Relaxed crystal structures

K2Zn3SnAs4 (Cm), relaxed in r2SCAN+rVV10:
{"group": "Cm", "cell": {"a": 17.807, "b": 4.177, "c": 7.215, "beta": 113.71}, "sites": [["K", "2a", 0, 0, 0], ["K", "2a", 0.4901, 0, 0.4993], ["Zn", "2a", 0.1598, 0, 0.8212], ["Zn", "2a", 0.2862, 0, 0.6122], ["Zn", "2a", 0.6719, 0, 0.3616], ["Sn", "2a", 0.8026, 0, 0.1445], ["As", "2a", 0.1291, 0, 0.4664], ["As", "2a", 0.3548, 0, 1.0015], ["As", "2a", 0.6417, 0, 0.9848], ["As", "2a", 0.8474, 0, 0.5366]]}

NaSn2(AsO4)3 (R-3c), relaxed in r2SCAN+rVV10:
{"group": "R-3c", "cell": {"a": 8.999, "c": 22.616}, "sites": [["Na", "6b", 0, 0, 0], ["Sn", "12c", 0, 0, 0.1429], ["As", "18e", 0.2907, 0, 0.25], ["O", "36f", 0.1809, -0.0222, 0.1878], ["O", "36f", 0.1809, 0.1571, 0.0829]]}

Re3SnAs6 (I4/mmm), relaxed in r2SCAN+rVV10:
{"group": "I4/mmm", "cell": {"a": 8.68, "c": 9.156}, "sites": [["Re", "4e", 0, 0, 0.3432], ["Re", "8i", 0.3321, 0, 0], ["Sn", "4d", 0, 0.5, 0.25], ["As", "8j", 0.2482, 0.5, 0], ["As", "16m", 0.1645, 0.1645, 0.166]]}

Re3SnAs6 (R-3m), relaxed in r2SCAN+rVV10:
{"group": "R-3m", "cell": {"a": 12.54, "c": 7.645}, "sites": [["Re", "18h", 0.1172, -0.1172, 0.2187], ["Sn", "6c", 0, 0, 0.3256], ["As", "18g", 0.2484, 0, 0.5], ["As", "18h", -0.1104, 0.1104, 0.1125]]}

ReSnAs (C2/m), relaxed in r2SCAN+rVV10:
{"group": "C2/m", "cell": {"a": 9.564, "b": 3.334, "c": 7.957, "beta": 121.56}, "sites": [["Re", "4i", 0.1713, 0, 0.2243], ["Sn", "4i", 0.4039, 0, 0.1142], ["As", "4i", 0.1397, 0, 0.5262]]}

Ta5SnAs4 (I41), relaxed in r2SCAN+rVV10:
{"group": "I4_1", "cell": {"a": 7.84, "c": 11.678}, "sites": [["Ta", "4a", 0, 0, 0], ["Ta", "8b", 0.1848, 0.3999, 0.0024], ["Ta", "8b", 0.3893, 0.8095, -0.002], ["Sn", "4a", 0, 0, 0.426], ["As", "8b", 0.1965, 0.3936, 0.4201], ["As", "8b", 0.3986, 0.7975, 0.4138]]}

LiSn2As3O12 (Cmm2), relaxed in r2SCAN+rVV10:
{"group": "Cmm2", "cell": {"a": 6.533, "b": 6.307, "c": 8.829}, "sites": [["Li", "2a", 0, 0, 0], ["As", "2a", 0, 0, 0.31], ["Sn", "2a", 0, 0, 0.6775], ["As", "2b", 0, 0.5, 0.1542], ["Sn", "2b", 0, 0.5, 0.4927], ["As", "2b", 0, 0.5, 0.8455], ["O", "4d", 0.3169, 0, 0.0046], ["O", "4d", 0.2996, 0, 0.313], ["O", "4d", 0.3114, 0, 0.675], ["O", "4e", 0, 0.2007, 0.171], ["O", "4e", 0, 0.1819, 0.477], ["O", "4e", 0, 0.2204, 0.8377]]}

Re3SnAs3P3 (Fmm2), relaxed in r2SCAN+rVV10:
{"group": "Fmm2", "cell": {"a": 12.238, "b": 12.253, "c": 8.666}, "sites": [["Re", "4a", 0, 0, 0.343], ["Re", "4a", 0, 0, 0.6679], ["Re", "16e", 0.1629, 0.1743, -0.0131], ["Sn", "8d", 0.1852, 0, 0.1789], ["P", "8d", 0.1471, 0, 0.8515], ["P", "8c", 0, 0.1578, 0.1547], ["P", "8c", 0, 0.1771, 0.8178], ["As", "8b", 0.25, 0.25, 0.2386], ["As", "16e", 0.3743, 0.1237, -0.0035]]}

NaSn2(AsO4)3 (R-3), relaxed in r2SCAN+rVV10:
{"group": "R-3", "cell": {"a": 8.704, "c": 23.092}, "sites": [["Na", "3a", 0, 0, 0], ["Na", "3b", 0, 0, 0.5], ["Sn", "6c", 0, 0, 0.1474], ["Sn", "6c", 0, 0, 0.3574], ["As", "18f", 0.2868, -0.003, 0.2493], ["O", "18f", 0.1345, -0.0872, 0.1962], ["O", "18f", 0.203, 0.005, 0.3137], ["O", "18f", 0.4555, 0.2073, 0.2411], ["O", "18f", 0.3694, -0.1408, 0.2507]]}
